Relaxed surfaces of TiCrB2O6 (R-3)

Miller indices refer to the conventional cell with roughly a = 4.6 Å, c = 14.6 Å. A slab's termination, or an adsorbate's site, needn't be the most stable one. Unless it was free, the lattice is the bulk crystal's, which may come from another functional.

A (01-12) slab (12 B, 6 Cr, 36 O and 6 Ti atoms), relaxed in r2SCAN+U:
60
Lattice="7.2055 0 0 -1.3329 7.1441 0 0 0 27.3808" pbc="T T F"
O 6.405 2.119 7.352
O 2.306 5.652 7.436
B 5.591 1.141 7.733
B 1.443 4.638 7.745
O 1.844 3.307 7.936
O 4.575 6.929 7.907
O 0.14 4.915 8.068
O 4.288 1.375 8.194
Ti -0.042 3.037 8.825
Cr -0.727 6.65 8.807
Ti 2.9 6.612 8.874
Cr 3.539 3.077 8.984
O 2.495 0.067 9.617
O 5.287 3.696 9.623
O -0.153 1.129 9.738
O 2.78 4.762 9.774
B 2.435 0.998 10.646
O 3.285 2.089 10.616
B 6.144 0.946 10.732
O 0.975 3.489 10.726
B 5.359 4.562 10.71
O -0.92 5.548 10.739
O 3.883 7.052 10.7
B 1.857 4.533 10.793
O 1.605 0.848 11.72
O 6.103 1.861 11.767
O 4.486 4.403 11.776
O 1.856 5.433 11.818
Ti 4.286 2.482 12.447
Cr 0.666 2.484 12.462
Ti -0.007 6.044 12.452
Cr 3.595 6.059 12.487
O 2.447 3.093 13.14
O 5.348 6.693 13.136
O 4.039 0.576 13.202
O -0.231 4.113 13.22
B 3.119 0.403 14.219
B 6.68 0.41 14.193
O 5.146 2.958 14.215
B 2.423 3.968 14.193
B 6.055 3.956 14.229
O 0.894 6.534 14.177
O 0.352 1.474 14.273
O 3.283 5.048 14.275
O 5.788 0.141 15.222
O 1.526 3.703 15.214
O 3.114 1.286 15.31
O 6.052 4.865 15.308
Cr 5.028 1.824 16.095
Ti 1.411 1.887 16.081
Cr 0.758 5.388 16.082
Ti 4.35 5.463 16.084
O 1.338 0.008 16.828
O 4.277 3.588 16.842
O 6.892 1.575 17.043
O 2.619 5.151 17.033
B 0.034 0.234 17.211
B 2.967 3.81 17.211
O 2.126 2.794 17.524
O 5.064 6.363 17.529

A (01-12) slab with H2O added as an adsorbate (12 B, 6 Cr, 2 H, 37 O and 6 Ti atoms), relaxed in r2SCAN+U with the first 16 atoms held:
63
Lattice="7.2055 0 0 -1.3329 7.1441 0 0 0 27.3808" pbc="T T F"
O 6.405 2.119 7.352
O 2.306 5.652 7.436
B 5.591 1.141 7.733
B 1.443 4.638 7.745
O 1.844 3.307 7.936
O 4.575 6.929 7.907
O 0.14 4.915 8.068
O 4.288 1.375 8.194
Ti -0.042 3.037 8.825
Cr -0.727 6.65 8.807
Ti 2.9 6.612 8.874
Cr 3.539 3.077 8.984
O 2.495 0.067 9.617
O 5.287 3.696 9.623
O -0.153 1.129 9.738
O 2.78 4.762 9.774
B 2.438 0.994 10.648
O 3.295 2.085 10.622
B 6.135 0.944 10.723
O 0.97 3.486 10.711
B 5.36 4.557 10.715
O -0.925 5.546 10.75
O 3.882 7.047 10.683
B 1.847 4.535 10.785
O 1.599 0.844 11.714
O 6.088 1.856 11.762
O 4.487 4.393 11.781
O 1.838 5.432 11.81
Cr 0.658 2.477 12.44
Ti 4.28 2.488 12.466
Ti -0.024 6.043 12.47
Cr 3.587 6.054 12.472
O 2.435 3.086 13.123
O 4.026 0.582 13.162
O -0.264 4.084 13.201
O 5.328 6.693 13.159
B 3.121 0.42 14.191
B 6.642 0.452 14.182
O 0.356 1.487 14.235
B 2.411 3.996 14.152
O 3.276 5.053 14.199
O 0.893 6.561 14.179
O 5.223 2.875 14.324
B 6.114 3.931 14.287
O 5.711 0.253 15.19
O 1.523 3.749 15.185
O 3.128 1.337 15.265
O 6.136 4.829 15.33
Cr 4.908 1.884 16.034
Ti 1.354 1.958 16.03
Ti 4.355 5.491 16.034
Cr 0.746 5.409 16.122
O 1.292 0.104 16.824
O 4.202 3.593 16.777
O 6.831 1.701 16.915
O 2.541 5.176 17.118
B -0.022 0.347 17.207
B 2.908 3.854 17.207
O 2.077 2.801 17.491
O 5.004 6.551 17.634
O 4.364 0.96 17.742
H 3.459 0.628 17.81
H 5.021 0.211 17.918

A (01-12) slab with H2O added as an adsorbate (12 B, 6 Cr, 2 H, 37 O and 6 Ti atoms, net moment 2 μB), relaxed in r2SCAN+U with the first 16 atoms held:
63
Lattice="7.2055 0 0 -1.3329 7.1441 0 0 0 27.3808" pbc="T T F"
O 6.405 2.119 7.352
O 2.306 5.652 7.436
B 5.591 1.141 7.733
B 1.443 4.638 7.745
O 1.844 3.307 7.936
O 4.575 6.929 7.907
O 0.14 4.915 8.068
O 4.288 1.375 8.194
Ti -0.042 3.037 8.825
Cr -0.727 6.65 8.807
Ti 2.9 6.612 8.874
Cr 3.539 3.077 8.984
O 2.495 0.067 9.617
O 5.287 3.696 9.623
O -0.153 1.129 9.738
O 2.78 4.762 9.774
B 2.437 0.993 10.649
O 3.282 2.086 10.624
B 6.136 0.945 10.726
O 0.972 3.487 10.711
B 5.361 4.555 10.715
O 3.88 7.047 10.686
B 1.85 4.531 10.784
O -0.918 5.545 10.751
O 1.609 0.834 11.725
O 6.085 1.856 11.763
O 4.482 4.393 11.772
O 1.845 5.428 11.815
Cr 0.661 2.478 12.45
Ti 4.27 2.478 12.466
Ti -0.003 6.04 12.454
Cr 3.596 6.048 12.469
O 5.352 6.677 13.116
O 4.006 0.537 13.19
O 2.433 3.095 13.162
O -0.241 4.12 13.18
B 6.682 0.43 14.149
O 0.348 1.483 14.193
O 5.149 2.983 14.216
B 2.392 4.012 14.183
B 6.061 3.972 14.204
O 3.296 5.061 14.239
B 3.182 0.367 14.284
O 0.965 6.45 14.313
O 5.801 0.178 15.191
O 1.457 3.816 15.181
O 3.21 1.251 15.338
O 6.073 4.911 15.265
Ti 1.43 1.905 16.014
Cr 0.654 5.446 16.03
Ti 4.305 5.529 16.041
Cr 5.029 1.833 16.132
O 1.28 0.006 16.772
O 4.242 3.675 16.838
O 2.569 5.265 16.914
O 6.833 1.6 17.12
B -0.009 0.276 17.207
B 2.924 3.909 17.209
O 5.027 6.371 17.499
O 2.075 2.968 17.627
O 0.107 4.52 17.73
H 6.408 4.19 17.795
H 0.766 3.768 17.903

A (01-12) slab (12 B, 6 Cr, 36 O and 6 Ti atoms), relaxed in r2SCAN+U with the first 16 atoms held:
60
Lattice="7.2055 0 0 -1.3329 7.1441 0 0 0 27.3808" pbc="T T F"
O 6.405 2.119 7.352
O 2.306 5.652 7.436
B 5.591 1.141 7.733
B 1.443 4.638 7.745
O 1.844 3.307 7.936
O 4.575 6.929 7.907
O 0.14 4.915 8.068
O 4.288 1.375 8.194
Ti -0.042 3.037 8.825
Cr -0.727 6.65 8.807
Ti 2.9 6.612 8.874
Cr 3.539 3.077 8.984
O 2.495 0.067 9.617
O 5.287 3.696 9.623
O -0.153 1.129 9.738
O 2.78 4.762 9.774
B 2.439 0.993 10.647
O 3.3 2.083 10.624
B 6.134 0.943 10.724
O 0.973 3.485 10.71
B 5.361 4.557 10.715
O -0.921 5.543 10.745
O 3.883 7.044 10.687
B 1.85 4.534 10.786
O 1.6 0.846 11.711
O 6.082 1.861 11.759
O 4.488 4.393 11.782
O 1.844 5.426 11.814
Cr 0.66 2.479 12.441
Ti 4.27 2.482 12.457
Ti -0.016 6.044 12.465
Cr 3.591 6.047 12.484
O 2.441 3.08 13.132
O 5.339 6.69 13.132
O 4.022 0.578 13.162
O -0.259 4.093 13.196
B 3.134 0.399 14.203
B 6.661 0.444 14.158
O 0.37 1.484 14.214
B 2.406 3.989 14.169
O 3.272 5.044 14.23
O 0.897 6.552 14.182
O 5.212 2.895 14.279
B 6.099 3.977 14.27
O 5.722 0.271 15.151
O 1.507 3.726 15.19
O 3.161 1.297 15.298
O 6.087 4.87 15.297
Cr 4.963 1.912 15.929
Ti 1.362 1.922 16.034
Cr 0.697 5.395 16.122
Ti 4.277 5.517 16.148
O 1.176 0.098 16.773
O 4.189 3.559 16.798
O 6.774 1.761 16.891
O 2.483 5.108 17.119
B 7.081 0.393 17.16
B 2.883 3.797 17.214
O 2.077 2.731 17.502
O 4.869 6.625 17.575

A (01-12) slab with NH3 added as an adsorbate (12 B, 6 Cr, 3 H, 1 N, 36 O and 6 Ti atoms), relaxed in r2SCAN+U with the first 16 atoms held:
64
Lattice="7.2055 0 0 -1.3329 7.1441 0 0 0 27.3808" pbc="T T F"
O 6.405 2.119 7.352
O 2.306 5.652 7.436
B 5.591 1.141 7.733
B 1.443 4.638 7.745
O 1.844 3.307 7.936
O 4.575 6.929 7.907
O 0.14 4.915 8.068
O 4.288 1.375 8.194
Ti -0.042 3.037 8.825
Cr -0.727 6.65 8.807
Ti 2.9 6.612 8.874
Cr 3.539 3.077 8.984
O 2.495 0.067 9.617
O 5.287 3.696 9.623
O -0.153 1.129 9.738
O 2.78 4.762 9.774
B 2.433 0.999 10.644
O 3.28 2.094 10.607
B 6.144 0.948 10.736
O 0.972 3.492 10.724
B 5.359 4.564 10.713
O -0.922 5.551 10.738
O 3.881 7.053 10.699
B 1.854 4.535 10.793
O 1.61 0.847 11.721
O 6.108 1.862 11.765
O 4.482 4.402 11.772
O 1.852 5.437 11.816
Cr 0.658 2.482 12.464
Ti 4.279 2.483 12.464
Ti -0.011 6.046 12.454
Cr 3.591 6.064 12.483
O 2.427 3.092 13.148
O 5.342 6.692 13.142
O 4.033 0.584 13.218
O -0.235 4.115 13.213
B 3.107 0.407 14.23
B 6.678 0.409 14.202
O 5.148 2.951 14.205
B 2.403 3.959 14.199
B 6.057 3.955 14.226
O 0.889 6.536 14.182
O 0.343 1.474 14.282
O 3.271 5.041 14.274
O 5.786 0.137 15.234
O 1.508 3.698 15.221
O 3.103 1.289 15.325
O 6.045 4.856 15.302
Ti 4.291 5.424 16.044
Cr 5.019 1.837 16.087
Ti 1.416 1.91 16.112
Cr 0.739 5.377 16.069
O 4.284 3.609 16.837
O -0.033 7.138 16.827
O 2.599 5.192 17
O 6.865 1.569 17.07
B -0.01 0.215 17.201
O 2.118 2.798 17.548
B 3.031 3.875 17.506
O 5.025 6.347 17.563
H 4.147 4.977 19.027
N 3.449 4.231 19.086
H 3.837 3.421 19.557
H 2.64 4.566 19.598

A (01-12) slab with NH3 added as an adsorbate (12 B, 6 Cr, 3 H, 1 N, 36 O and 6 Ti atoms), relaxed in r2SCAN+U with the first 16 atoms held:
64
Lattice="7.2055 0 0 -1.3329 7.1441 0 0 0 27.3808" pbc="T T F"
O 6.405 2.119 7.352
O 2.306 5.652 7.436
B 5.591 1.141 7.733
B 1.443 4.638 7.745
O 1.844 3.307 7.936
O 4.575 6.929 7.907
O 0.14 4.915 8.068
O 4.288 1.375 8.194
Ti -0.042 3.037 8.825
Cr -0.727 6.65 8.807
Ti 2.9 6.612 8.874
Cr 3.539 3.077 8.984
O 2.495 0.067 9.617
O 5.287 3.696 9.623
O -0.153 1.129 9.738
O 2.78 4.762 9.774
B 2.44 0.988 10.65
O 3.283 2.083 10.623
B 6.138 0.942 10.727
O 0.979 3.483 10.712
B 5.365 4.563 10.713
O -0.912 5.548 10.745
O 3.879 7.05 10.692
B 1.852 4.534 10.787
O 1.61 0.823 11.726
O 6.095 1.849 11.77
O 4.49 4.402 11.775
O 1.845 5.433 11.815
Cr 0.672 2.478 12.439
Ti 4.281 2.482 12.457
Ti -0.001 6.038 12.472
Cr 3.598 6.048 12.49
O 2.436 3.085 13.133
O 3.993 0.547 13.209
O -0.217 4.113 13.161
O 5.358 6.694 13.151
B 6.686 0.448 14.186
O 0.408 1.48 14.232
O 5.17 2.986 14.201
B 2.405 3.997 14.16
B 6.09 3.983 14.202
O 3.279 5.043 14.222
B 3.158 0.358 14.283
O 0.981 6.426 14.333
O 5.786 0.276 15.203
O 1.481 3.751 15.18
O 6.132 4.892 15.25
O 3.124 1.296 15.322
Ti 1.426 1.909 16.026
Cr 5.028 1.92 16.089
Cr 0.661 5.394 16.059
Ti 4.305 5.548 16.078
O 1.268 0.032 16.744
O 4.239 3.663 16.879
O -0.292 1.688 17.039
O 2.483 5.196 16.992
B -0.022 0.319 17.21
B 2.916 3.879 17.18
O 2.11 2.817 17.485
O 5.005 6.522 17.626
H -0.236 3.578 17.829
N -0.032 4.575 17.854
H -0.876 5.083 18.12
H 0.682 4.716 18.561

A (01-12) slab with NH3 added as an adsorbate (12 B, 6 Cr, 3 H, 1 N, 36 O and 6 Ti atoms), relaxed in r2SCAN+U with the first 16 atoms held:
64
Lattice="7.2055 0 0 -1.3329 7.1441 0 0 0 27.3808" pbc="T T F"
O 6.405 2.119 7.352
O 2.306 5.652 7.436
B 5.591 1.141 7.733
B 1.443 4.638 7.745
O 1.844 3.307 7.936
O 4.575 6.929 7.907
O 0.14 4.915 8.068
O 4.288 1.375 8.194
Ti -0.042 3.037 8.825
Cr -0.727 6.65 8.807
Ti 2.9 6.612 8.874
Cr 3.539 3.077 8.984
O 2.495 0.067 9.617
O 5.287 3.696 9.623
O -0.153 1.129 9.738
O 2.78 4.762 9.774
B 2.434 1 10.644
O 3.281 2.094 10.608
B 6.143 0.946 10.736
O 0.972 3.494 10.725
B 5.359 4.561 10.714
O -0.923 5.549 10.741
O 3.884 7.05 10.699
B 1.856 4.536 10.793
O 1.608 0.851 11.72
O 6.109 1.861 11.766
O 4.484 4.395 11.774
O 1.853 5.435 11.817
Cr 0.659 2.489 12.457
Ti 4.279 2.482 12.469
Ti -0.01 6.044 12.451
Cr 3.592 6.052 12.491
O 5.344 6.682 13.146
O 4.039 0.577 13.203
O 2.426 3.099 13.15
O -0.236 4.118 13.23
B 3.117 0.402 14.218
B 6.667 0.392 14.206
O 5.152 2.949 14.218
B 2.417 3.972 14.202
B 6.051 3.957 14.24
O 0.891 6.535 14.175
O 0.34 1.464 14.275
O 3.277 5.048 14.285
O 5.773 0.127 15.231
O 1.525 3.702 15.234
O 3.11 1.287 15.303
O 6.047 4.859 15.326
Ti 1.353 1.853 16.038
Cr 5.011 1.802 16.091
Cr 0.758 5.407 16.074
Ti 4.366 5.482 16.121
O 1.354 0.031 16.82
O 4.244 3.568 16.845
O 6.876 1.613 17.007
O 2.6 5.143 17.067
B 2.931 3.789 17.206
B 0.113 0.297 17.507
O 2.092 2.775 17.561
O 5.07 6.363 17.557
H 1.203 1.429 19.022
N 0.555 0.639 19.08
H -0.311 6.992 19.509
H 6.954 0.906 19.632

A (01-12) slab with NH3 added as an adsorbate (12 B, 6 Cr, 3 H, 1 N, 36 O and 6 Ti atoms), relaxed in r2SCAN+U with the first 16 atoms held:
64
Lattice="7.2055 0 0 -1.3329 7.1441 0 0 0 27.3808" pbc="T T F"
O 6.405 2.119 7.352
O 2.306 5.652 7.436
B 5.591 1.141 7.733
B 1.443 4.638 7.745
O 1.844 3.307 7.936
O 4.575 6.929 7.907
O 0.14 4.915 8.068
O 4.288 1.375 8.194
Ti -0.042 3.037 8.825
Cr -0.727 6.65 8.807
Ti 2.9 6.612 8.874
Cr 3.539 3.077 8.984
O 2.495 0.067 9.617
O 5.287 3.696 9.623
O -0.153 1.129 9.738
O 2.78 4.762 9.774
B 2.435 0.995 10.647
O 3.278 2.089 10.621
B 6.138 0.948 10.728
O 0.974 3.486 10.716
B 5.364 4.559 10.714
O -0.915 5.546 10.744
O 3.88 7.051 10.687
B 1.85 4.532 10.785
O 1.607 0.836 11.724
O 6.088 1.858 11.766
O 4.486 4.396 11.773
O 1.845 5.432 11.813
Cr 0.663 2.483 12.458
Ti 4.268 2.481 12.464
Ti 0 6.046 12.458
Cr 3.594 6.054 12.464
O 5.351 6.682 13.112
O 4.007 0.539 13.176
O 2.429 3.108 13.164
O -0.236 4.13 13.182
B 6.688 0.432 14.146
O 0.359 1.475 14.212
O 5.157 2.989 14.209
B 2.381 4.013 14.195
B 6.062 3.982 14.203
B 3.172 0.381 14.27
O 3.293 5.063 14.25
O 0.962 6.458 14.31
O 5.799 0.18 15.187
O 1.447 3.827 15.19
O 3.201 1.282 15.299
O 6.06 4.926 15.26
Cr 0.642 5.439 16.036
Ti 4.282 5.536 16.015
Cr 4.995 1.85 16.092
Ti 1.409 1.908 16.092
O 1.218 0.011 16.801
O 4.25 3.699 16.793
O 2.55 5.25 16.934
O 6.769 1.625 17.116
B 7.126 0.295 17.212
B 2.93 3.895 17.17
O 4.957 6.401 17.529
O 2.145 2.894 17.569
H -0.193 3.554 17.768
N -0.024 4.558 17.811
H -0.888 5.03 18.076
H 0.673 4.703 18.532

A (01-12) slab with NH3 added as an adsorbate (12 B, 6 Cr, 3 H, 1 N, 36 O and 6 Ti atoms), relaxed in r2SCAN+U with the first 16 atoms held:
64
Lattice="7.2055 0 0 -1.3329 7.1441 0 0 0 27.3808" pbc="T T F"
O 6.405 2.119 7.352
O 2.306 5.652 7.436
B 5.591 1.141 7.733
B 1.443 4.638 7.745
O 1.844 3.307 7.936
O 4.575 6.929 7.907
O 0.14 4.915 8.068
O 4.288 1.375 8.194
Ti -0.042 3.037 8.825
Cr -0.727 6.65 8.807
Ti 2.9 6.612 8.874
Cr 3.539 3.077 8.984
O 2.495 0.067 9.617
O 5.287 3.696 9.623
O -0.153 1.129 9.738
O 2.78 4.762 9.774
B 2.438 0.998 10.647
O 3.293 2.088 10.622
B 6.137 0.949 10.725
O 0.969 3.488 10.715
B 5.361 4.553 10.715
O -0.924 5.543 10.746
O 3.885 7.046 10.682
B 1.848 4.532 10.786
O 1.601 0.85 11.715
O 6.087 1.863 11.759
O 4.487 4.389 11.781
O 1.842 5.428 11.813
Cr 0.657 2.479 12.457
Ti 4.275 2.485 12.475
Ti -0.02 6.048 12.459
Cr 3.592 6.057 12.456
O 4.04 0.573 13.137
O 5.328 6.685 13.126
O 2.435 3.109 13.153
O -0.283 4.095 13.215
B 3.14 0.432 14.183
B 6.648 0.443 14.15
O 0.331 1.478 14.209
B 2.405 4.017 14.184
O 3.325 5.058 14.237
O 0.902 6.566 14.163
O 5.226 2.856 14.335
B 6.083 3.923 14.278
O 5.728 0.193 15.178
O 3.173 1.321 15.244
O 1.498 3.849 15.19
O 6.045 4.875 15.308
Ti 4.344 5.491 16.016
Cr 4.905 1.831 16.056
Ti 1.341 1.98 16.065
Cr 0.733 5.493 16.075
O 4.186 3.616 16.744
O 1.274 0.094 16.862
O 6.726 1.631 16.989
O 2.619 5.268 17.024
B -0.048 0.314 17.172
B 2.892 3.9 17.2
O 5.021 6.394 17.478
O 2.045 2.955 17.608
H 4.045 0.005 17.84
N 4.198 1.011 17.846
H 3.322 1.485 18.075
H 4.88 1.21 18.568

A (01-12) slab with NH3 added as an adsorbate (12 B, 6 Cr, 3 H, 1 N, 36 O and 6 Ti atoms), relaxed in r2SCAN+U with the first 16 atoms held:
64
Lattice="7.2055 0 0 -1.3329 7.1441 0 0 0 27.3808" pbc="T T F"
O 6.405 2.119 7.352
O 2.306 5.652 7.436
B 5.591 1.141 7.733
B 1.443 4.638 7.745
O 1.844 3.307 7.936
O 4.575 6.929 7.907
O 0.14 4.915 8.068
O 4.288 1.375 8.194
Ti -0.042 3.037 8.825
Cr -0.727 6.65 8.807
Ti 2.9 6.612 8.874
Cr 3.539 3.077 8.984
O 2.495 0.067 9.617
O 5.287 3.696 9.623
O -0.153 1.129 9.738
O 2.78 4.762 9.774
B 2.439 0.994 10.649
O 3.295 2.085 10.622
B 6.136 0.943 10.724
O 0.971 3.487 10.71
B 5.358 4.559 10.713
O -0.926 5.548 10.746
O 3.883 7.046 10.687
B 1.849 4.536 10.786
O 1.601 0.843 11.714
O 6.089 1.858 11.76
O 4.486 4.398 11.781
O 1.84 5.432 11.812
Cr 0.658 2.479 12.435
Ti 4.284 2.491 12.466
Ti -0.027 6.041 12.466
Cr 3.589 6.056 12.479
O 2.435 3.09 13.119
O 4.027 0.585 13.16
O -0.262 4.078 13.187
O 5.326 6.702 13.157
B 3.119 0.426 14.185
B 6.631 0.45 14.189
O 0.353 1.488 14.244
B 2.415 3.992 14.152
O 3.283 5.044 14.223
O 0.896 6.563 14.168
O 5.218 2.878 14.32
B 6.106 3.938 14.271
O 5.702 0.258 15.19
O 1.52 3.744 15.183
O 3.11 1.349 15.254
O 6.13 4.854 15.289
Cr 4.895 1.862 16.039
Ti 1.33 1.954 16.004
Cr 0.72 5.417 16.085
Ti 4.337 5.477 16.09
O 1.302 0.119 16.783
O 4.15 3.576 16.808
O 6.812 1.672 16.932
O 2.492 5.186 17.112
B -0.017 0.317 17.167
B 2.851 3.856 17.209
O 2.01 2.819 17.516
O 5.072 6.461 17.567
N 4.23 0.972 17.814
H 2.727 7.111 17.78
H 3.367 1.444 18.079
H 4.926 1.116 18.535
